Relaxed structures from a DFT study of interstitial Ar in SiC (P63mc)

They can include metastable forms and reference structures, such as a clean host or a free molecule. Learned potentials proposed many of the starting structures, and made any amorphous part.

A periodic cell (ArC48Si48, charge +2), relaxed in DD-RSH-CAM:
97
Lattice="0 0 10.0772 9.2335 5.3309 0 0 10.6619 0" pbc="T T T"
Ar 8.801 5.582 0.935
C 1.525 2.632 1.896
C 0.002 5.328 1.879
C 3.08 5.324 1.873
C 6.195 5.319 1.898
C 1.532 8.003 1.878
C 4.625 7.988 1.876
C 7.722 7.961 1.898
C 3.065 10.658 1.878
C 6.16 10.657 1.873
C 4.617 13.321 1.879
C 7.712 13.35 1.896
Si 1.541 4.444 2.505
Si 4.612 4.435 2.503
Si 0.002 7.099 2.521
Si 3.086 7.095 2.499
Si 6.157 7.102 2.525
Si 4.628 9.765 2.499
Si 7.694 9.773 2.502
Si 3.082 12.434 2.521
Si 6.15 12.428 2.505
Si 1.641 9.709 2.634
C 0.036 10.635 2.576
Si 0.025 1.89 2.753
Si 7.603 15.018 2.751
C 3.071 1.774 4.413
C 4.598 4.433 4.39
C 1.536 4.453 4.395
C 3.085 7.101 4.389
C 6.159 7.102 4.416
C 4.623 9.764 4.388
C 7.691 9.788 4.39
C 6.141 12.43 4.395
C 9.229 12.44 4.413
C 1.561 9.757 4.508
C 0.001 1.827 4.583
C 7.648 15.072 4.582
Si 4.613 2.663 5.028
Si 3.074 5.331 5.021
Si 6.096 5.327 5.048
Si 1.556 7.959 5.032
Si 4.616 7.994 5.024
Si 7.664 8.045 5.048
Si 3.117 10.66 5.032
Si 6.152 10.659 5.021
Si 9.23 10.661 5.027
Si 1.57 2.71 5.059
Si 7.668 13.273 5.059
Si 9.232 15.99 5.103
C 1.566 2.719 6.912
C 3.077 5.329 6.915
C 6.09 5.319 6.897
C 1.572 7.95 6.893
C 4.612 7.996 6.916
C 7.669 8.053 6.897
C 3.133 10.651 6.892
C 6.154 10.659 6.915
C 9.232 10.656 6.919
C 4.617 13.326 6.92
C 7.659 13.272 6.913
C 0.007 10.654 7.019
Si 7.547 6.301 7.411
Si 0 3.561 7.548
Si 0 8.696 7.455
Si 3.084 8.879 7.544
Si 1.702 11.641 7.454
Si 6.147 14.208 7.548
Si 3.102 3.574 7.568
Si 1.544 6.189 7.557
Si 4.587 6.229 7.559
Si 6.131 8.902 7.559
Si 7.687 11.515 7.568
Si 4.644 11.556 7.558
Si 0.032 10.641 8.935
C 7.606 6.268 9.235
C 0.005 8.828 9.312
C 1.59 11.572 9.31
C 6.151 3.551 9.44
C 3.078 8.883 9.436
C 9.232 8.886 9.44
C 3.072 3.551 9.461
C 1.536 6.221 9.45
C 4.603 6.219 9.452
C 6.148 8.893 9.453
C 4.613 11.548 9.45
C 7.693 11.554 9.46
Si 6.134 5.321 10.037
Si 1.542 8.005 10.05
Si 7.689 8.015 10.037
Si 3.07 10.65 10.05
Si 1.523 2.656 10.057
Si 3.068 5.329 10.073
Si 4.614 7.994 10.072
Si 6.151 10.667 10.073
Si 9.232 10.666 10.073
Si 4.609 13.32 10.073
Si 7.691 13.341 10.057

A periodic cell (ArC48Si48, charge +1, net moment 1 μB), relaxed in DD-RSH-CAM:
97
Lattice="0 0 10.0772 9.2335 5.3309 0 0 10.6619 0" pbc="T T T"
Si 1.564 2.718 0.01
Si 6.08 5.337 0.008
Si 1.558 7.937 0.011
Si 7.65 8.051 0.011
Si 3.132 10.666 0.007
Si 7.655 13.267 0.011
C 1.568 2.72 1.862
C 4.603 2.663 1.876
C 3.067 5.328 1.875
C 6.074 5.338 1.856
C 1.559 7.931 1.86
C 4.61 7.993 1.874
C 7.646 8.054 1.862
C 3.137 10.668 1.857
C 6.144 10.661 1.875
C 9.223 10.666 1.875
C 7.652 13.262 1.858
C 9.225 5.332 1.964
Si 7.533 4.356 2.372
Si 9.222 7.277 2.385
Si 1.677 9.687 2.376
Si 3.073 1.779 2.506
Si 4.577 4.431 2.525
Si 1.531 4.472 2.525
Si 3.091 7.086 2.525
Si 6.139 7.11 2.504
Si 4.633 9.76 2.524
Si 7.678 9.804 2.526
Si 6.119 12.417 2.526
Si 9.221 12.431 2.503
Si 9.223 5.33 3.906
C 7.598 4.392 4.195
C 9.223 7.18 4.227
C 1.603 9.729 4.208
C 3.07 1.776 4.398
C 1.528 4.44 4.417
C 4.603 4.442 4.417
C 3.067 7.102 4.416
C 6.143 7.106 4.396
C 4.606 9.772 4.416
C 7.683 9.771 4.417
C 6.143 12.433 4.418
C 9.221 12.438 4.396
Si 1.525 2.646 5.005
Si 4.609 2.666 5.033
Si 3.066 5.328 5.034
Si 6.16 5.332 4.999
Si 1.519 8.005 5.002
Si 4.604 7.996 5.031
Si 7.688 7.977 5.006
Si 3.05 10.664 5
Si 6.145 10.658 5.033
Si 9.224 10.659 5.032
Si 7.69 13.335 5.001
Ar 9.168 15.891 5.948
C 1.512 2.632 6.92
C 4.612 2.665 6.915
C 3.07 5.33 6.909
C 6.189 5.332 6.922
C 1.503 8.035 6.924
C 4.606 8 6.913
C 7.706 7.96 6.923
C 3.025 10.661 6.917
C 6.146 10.662 6.908
C 9.227 10.661 6.914
C 7.709 13.364 6.926
Si 3.069 3.552 7.532
Si 1.533 6.224 7.532
Si 4.61 6.221 7.532
Si 6.15 8.885 7.532
Si 4.604 11.547 7.531
Si 7.687 11.552 7.531
Si 6.152 3.557 7.555
Si 3.063 8.885 7.553
Si 9.226 8.882 7.553
Si 1.606 0.935 7.756
Si 7.615 6.266 7.768
Si 9.227 14.135 7.783
C 0 0.018 7.958
C 3.088 3.566 9.423
C 6.154 3.559 9.45
C 1.534 6.196 9.422
C 4.585 6.229 9.421
C 3.062 8.889 9.447
C 6.129 8.9 9.423
C 9.225 8.877 9.447
C 7.684 11.527 9.421
C 4.63 11.559 9.421
C 1.621 0.941 9.621
C 7.596 6.273 9.627
C 9.224 14.113 9.634
Si 9.223 5.333 10.05
Si 4.612 2.667 10.059
Si 3.068 5.329 10.055
Si 4.603 7.999 10.057
Si 6.147 10.662 10.055
Si 9.224 10.657 10.058

A periodic cell (ArC48Si48), relaxed in DD-RSH-CAM:
97
Lattice="0 0 10.0772 9.2335 5.3309 0 0 10.6619 0" pbc="T T T"
Si 1.547 2.646 0.005
Si 0.007 5.31 0.008
Si 1.546 7.978 0.005
Si 3.089 10.643 0.007
Si 6.165 10.642 0.005
Ar 6.162 5.296 0.902
C 1.546 2.644 1.887
C 4.645 2.683 1.89
C 0.007 5.312 1.882
C 3.126 5.31 1.892
C 4.646 7.942 1.893
C 7.681 7.941 1.893
C 1.547 7.977 1.887
C 3.087 10.643 1.881
C 6.165 10.644 1.887
C 7.683 13.346 1.89
C 9.2 15.972 1.892
Si 0.001 1.753 2.527
Si 1.551 4.424 2.505
Si 0 7.091 2.504
Si 3.091 7.084 2.526
Si 4.624 9.748 2.505
Si 7.701 9.746 2.505
Si 1.541 9.758 2.505
Si 3.091 12.424 2.505
Si 6.163 12.427 2.525
Si 4.569 4.392 2.748
Si 6.162 7.15 2.75
Si 7.754 15.055 2.749
C 6.162 5.313 3.021
C 1.516 4.414 4.394
C 0.033 7.066 4.393
C 3.097 7.083 4.422
C 9.231 7.082 4.423
C 1.579 9.741 4.394
C 4.618 9.787 4.394
C 7.709 9.787 4.394
C 3.061 12.397 4.394
C 6.163 12.432 4.42
C 4.49 4.348 4.611
C 6.162 7.245 4.612
C 7.837 15.006 4.609
Si 6.165 5.312 4.864
Si 1.542 2.643 5.026
Si 0.008 5.312 5.027
Si 1.555 7.972 5.027
Si 3.086 10.642 5.025
Si 6.165 10.652 5.026
Si 3.016 5.298 5.064
Si 4.601 8.046 5.064
Si 7.727 8.045 5.062
Si 0.079 10.629 5.061
Si 4.578 13.256 5.061
Si 7.75 13.252 5.061
C 1.553 2.65 6.923
C 0.01 5.313 6.927
C 3.016 5.311 6.914
C 1.543 7.981 6.924
C 4.593 8.038 6.915
C 7.736 8.041 6.913
C 0.082 10.638 6.912
C 3.086 10.641 6.926
C 6.164 10.638 6.923
C 4.587 13.247 6.91
C 7.741 13.247 6.911
C 6.165 5.313 7.024
Si 4.499 6.274 7.424
Si 7.835 6.275 7.417
Si 6.164 14.048 7.414
Si 3.085 3.534 7.551
Si 0.034 3.553 7.574
Si 1.522 6.214 7.577
Si 0.012 8.863 7.552
Si 3.064 8.882 7.576
Si 6.165 8.87 7.553
Si 1.576 11.544 7.574
Si 4.622 11.501 7.574
Si 7.707 11.502 7.575
Si 6.163 5.313 8.966
C 6.167 14.1 9.25
C 4.546 6.248 9.264
C 7.786 6.249 9.255
C 3.088 3.534 9.445
C 0.01 8.868 9.446
C 6.165 8.866 9.447
C 0.012 3.537 9.466
C 1.54 6.202 9.469
C 3.084 8.871 9.467
C 1.555 11.532 9.466
C 4.626 11.527 9.466
C 7.707 11.527 9.466
Si 4.636 13.323 10.05
Si 7.694 13.323 10.05
Si 3.1 5.311 10.052
Si 4.633 7.964 10.054
Si 7.695 7.961 10.054
Si 9.225 15.977 10.052

A periodic cell (ArC48Si48, charge +1, net moment 1 μB), relaxed in HSE06:
97
Lattice="0 0 10.0772 9.2335 5.3309 0 0 10.6619 0" pbc="T T T"
Ar 6.117 5.253 0.901
C 1.54 2.656 1.876
C 4.639 2.694 1.885
C 0.003 5.323 1.87
C 3.122 5.32 1.885
C 9.199 5.321 1.886
C 1.546 7.987 1.875
C 4.643 7.954 1.882
C 7.678 7.956 1.884
C 3.082 10.653 1.87
C 6.16 10.657 1.875
C 7.679 13.358 1.883
Si 0 1.766 2.517
Si 1.542 4.434 2.496
Si 0.002 7.1 2.494
Si 3.085 7.096 2.516
Si 1.542 9.765 2.497
Si 4.619 9.764 2.495
Si 7.698 9.765 2.496
Si 3.081 12.43 2.495
Si 6.159 12.435 2.516
Si 4.546 4.394 2.737
Si 6.161 7.184 2.72
Si 7.771 15.059 2.729
C 6.164 5.333 2.913
C 1.522 4.424 4.386
C 0.022 7.084 4.384
C 3.089 7.094 4.411
C 9.23 7.095 4.412
C 1.562 9.756 4.386
C 4.617 9.787 4.384
C 7.701 9.786 4.386
C 3.063 12.416 4.385
C 6.16 12.438 4.41
C 4.53 4.381 4.591
C 6.16 7.202 4.583
C 7.788 15.043 4.587
Si 1.54 2.654 5.02
Si 0.004 5.322 5.016
Si 6.16 5.323 5.008
Si 1.547 7.985 5.019
Si 4.594 8.045 5.048
Si 3.082 10.653 5.017
Si 6.16 10.657 5.019
Si 4.584 13.264 5.05
Si 7.736 13.265 5.048
Si 3.018 5.317 5.051
Si 7.726 8.044 5.05
Si 0.067 10.649 5.051
C 1.546 2.658 6.915
C 0.005 5.321 6.914
C 3.015 5.317 6.9
C 1.54 7.989 6.914
C 4.592 8.049 6.898
C 7.728 8.047 6.901
C 0.071 10.648 6.902
C 6.16 10.649 6.914
C 3.082 10.653 6.914
C 4.582 13.261 6.897
C 7.739 13.261 6.896
C 6.161 5.322 6.994
Si 4.476 6.296 7.418
Si 7.846 6.295 7.425
Si 6.162 14.035 7.411
Si 3.077 3.542 7.541
Si 0.011 8.872 7.541
Si 6.161 8.883 7.542
Si 0.029 3.564 7.563
Si 1.516 6.222 7.562
Si 3.06 8.895 7.561
Si 4.617 11.511 7.562
Si 7.705 11.512 7.561
Si 1.572 11.552 7.563
Si 6.16 5.32 8.937
C 4.55 6.254 9.25
C 6.162 14.112 9.238
C 7.765 6.249 9.264
C 3.083 3.545 9.433
C 0.006 8.875 9.434
C 6.161 8.877 9.434
C 0.005 3.545 9.455
C 1.541 6.21 9.454
C 3.082 8.878 9.453
C 1.545 11.541 9.455
C 4.619 11.537 9.454
C 7.702 11.538 9.453
Si 3.096 5.319 10.04
Si 4.632 7.976 10.04
Si 7.687 7.975 10.044
Si 4.625 13.329 10.038
Si 7.695 13.33 10.038
Si 9.221 15.98 10.044
Si 1.541 2.655 10.071
Si 0.004 5.321 10.073
Si 1.544 7.986 10.071
Si 3.081 10.651 10.072
Si 6.16 10.653 10.07

A periodic cell (ArC48Si48, charge +1, net moment 1 μB), relaxed in DD-RSH-CAM:
97
Lattice="0 0 10.0772 9.2335 5.3309 0 0 10.6619 0" pbc="T T T"
Ar 6.117 5.252 0.9
C 1.54 2.656 1.876
C 4.639 2.694 1.885
C 0.003 5.323 1.87
C 3.122 5.32 1.885
C 9.199 5.321 1.886
C 1.546 7.987 1.875
C 4.642 7.954 1.882
C 7.679 7.956 1.884
C 3.082 10.653 1.87
C 6.16 10.657 1.875
C 7.679 13.358 1.883
Si 0 1.766 2.517
Si 1.542 4.434 2.496
Si 0.002 7.1 2.494
Si 3.085 7.096 2.516
Si 1.542 9.765 2.497
Si 4.619 9.764 2.495
Si 7.698 9.765 2.496
Si 3.081 12.43 2.495
Si 6.159 12.435 2.516
Si 4.546 4.394 2.736
Si 6.16 7.183 2.72
Si 7.77 15.059 2.729
C 6.164 5.333 2.912
C 1.522 4.425 4.386
C 0.022 7.084 4.384
C 3.089 7.094 4.411
C 9.23 7.094 4.412
C 1.562 9.756 4.386
C 4.617 9.787 4.384
C 7.701 9.786 4.386
C 3.063 12.416 4.385
C 6.16 12.438 4.411
C 4.53 4.38 4.591
C 6.16 7.203 4.583
C 7.788 15.043 4.587
Si 1.54 2.654 5.02
Si 0.005 5.322 5.016
Si 6.16 5.323 5.008
Si 1.547 7.985 5.019
Si 4.594 8.045 5.048
Si 3.082 10.653 5.016
Si 6.16 10.657 5.019
Si 4.584 13.264 5.05
Si 7.737 13.265 5.048
Si 3.018 5.317 5.051
Si 7.726 8.044 5.05
Si 0.067 10.648 5.052
C 1.546 2.658 6.915
C 0.005 5.321 6.914
C 3.014 5.317 6.899
C 1.54 7.989 6.914
C 4.592 8.049 6.897
C 7.728 8.047 6.901
C 0.071 10.648 6.902
C 6.16 10.649 6.914
C 3.082 10.653 6.915
C 4.582 13.261 6.897
C 7.739 13.261 6.895
C 6.161 5.322 6.995
Si 4.476 6.296 7.418
Si 7.846 6.295 7.426
Si 6.162 14.035 7.412
Si 3.077 3.542 7.54
Si 0.011 8.873 7.541
Si 6.161 8.883 7.541
Si 0.029 3.564 7.563
Si 1.516 6.222 7.562
Si 3.06 8.895 7.561
Si 4.617 11.511 7.561
Si 7.705 11.512 7.561
Si 1.572 11.552 7.563
Si 6.16 5.32 8.939
C 6.162 14.111 9.238
C 7.765 6.249 9.265
C 4.55 6.254 9.25
C 3.083 3.545 9.433
C 0.006 8.875 9.434
C 6.161 8.877 9.434
C 0.005 3.546 9.455
C 1.541 6.21 9.454
C 3.083 8.878 9.453
C 1.545 11.541 9.456
C 4.619 11.537 9.454
C 7.702 11.538 9.454
Si 3.096 5.319 10.04
Si 4.632 7.976 10.04
Si 7.687 7.975 10.044
Si 4.625 13.329 10.038
Si 7.695 13.33 10.038
Si 9.221 15.98 10.044
Si 1.541 2.655 10.071
Si 0.004 5.321 10.073
Si 1.544 7.986 10.07
Si 3.081 10.651 10.073
Si 6.16 10.654 10.07

A periodic cell (ArC48Si48, charge +1, atomic moments summing to 0.6 μB), relaxed in r2SCAN:
97
Lattice="0 0 10.0772 9.2335 5.3309 0 0 10.6619 0" pbc="T T T"
Ar 9.169 5.43 0.903
C 1.502 2.628 1.888
C 4.604 2.662 1.874
C 3.069 5.333 1.87
C 6.187 5.328 1.882
C 1.51 8.032 1.882
C 4.611 7.996 1.876
C 7.71 7.958 1.886
C 3.023 10.661 1.882
C 6.145 10.659 1.87
C 9.225 10.663 1.875
C 7.703 13.362 1.885
Si 3.061 1.776 2.514
Si 1.53 4.439 2.494
Si 4.607 4.44 2.493
Si 3.066 7.109 2.494
Si 6.15 7.104 2.515
Si 4.602 9.775 2.493
Si 7.684 9.77 2.493
Si 6.145 12.438 2.494
Si 9.223 12.441 2.513
Si 7.612 4.394 2.729
Si 9.225 7.186 2.746
Si 1.601 9.727 2.721
C 9.23 15.973 2.915
C 3.061 1.774 4.409
C 4.584 4.434 4.382
C 1.532 4.465 4.384
C 3.085 7.096 4.384
C 6.152 7.104 4.409
C 4.627 9.766 4.383
C 7.681 9.797 4.382
C 6.129 12.425 4.384
C 9.224 12.447 4.408
C 7.591 4.388 4.587
C 9.222 7.213 4.595
C 1.62 9.721 4.585
Si 4.604 2.664 5.019
Si 3.067 5.333 5.016
Si 6.08 5.325 5.047
Si 9.222 5.33 5.007
Si 4.611 7.996 5.021
Si 3.131 10.658 5.048
Si 6.146 10.662 5.016
Si 9.224 10.667 5.02
Si 1.557 2.724 5.051
Si 1.564 7.945 5.051
Si 7.655 8.057 5.05
Si 7.651 13.274 5.052
C 1.56 2.73 6.9
C 4.611 2.668 6.912
C 3.068 5.331 6.913
C 6.077 5.325 6.894
C 1.568 7.943 6.902
C 4.604 7.999 6.914
C 7.655 8.059 6.897
C 3.137 10.656 6.897
C 6.146 10.664 6.913
C 9.225 10.658 6.913
C 7.649 13.272 6.902
C 9.227 5.33 6.996
Si 1.68 0.975 7.419
Si 7.538 6.304 7.413
Si 9.225 14.048 7.427
Si 6.141 3.551 7.542
Si 3.076 8.883 7.546
Si 9.223 8.893 7.542
Si 3.094 3.575 7.563
Si 1.535 6.191 7.563
Si 4.579 6.231 7.561
Si 6.123 8.907 7.562
Si 7.682 11.52 7.563
Si 4.636 11.562 7.562
Si 9.225 5.333 8.937
C 1.607 0.936 9.249
C 7.598 6.271 9.234
C 9.224 14.144 9.267
C 6.145 3.556 9.434
C 3.071 8.887 9.438
C 9.224 8.886 9.435
C 3.07 3.561 9.455
C 1.53 6.223 9.455
C 4.604 6.22 9.453
C 6.145 8.892 9.455
C 4.608 11.552 9.454
C 7.685 11.551 9.455
Si 1.522 2.658 10.043
Si 6.159 5.33 10.037
Si 1.524 8.017 10.045
Si 7.69 7.99 10.039
Si 3.051 10.662 10.042
Si 7.689 13.345 10.045
Si 4.605 2.666 10.07
Si 3.066 5.336 10.073
Si 4.608 7.996 10.071
Si 6.146 10.666 10.072
Si 9.224 10.665 10.071
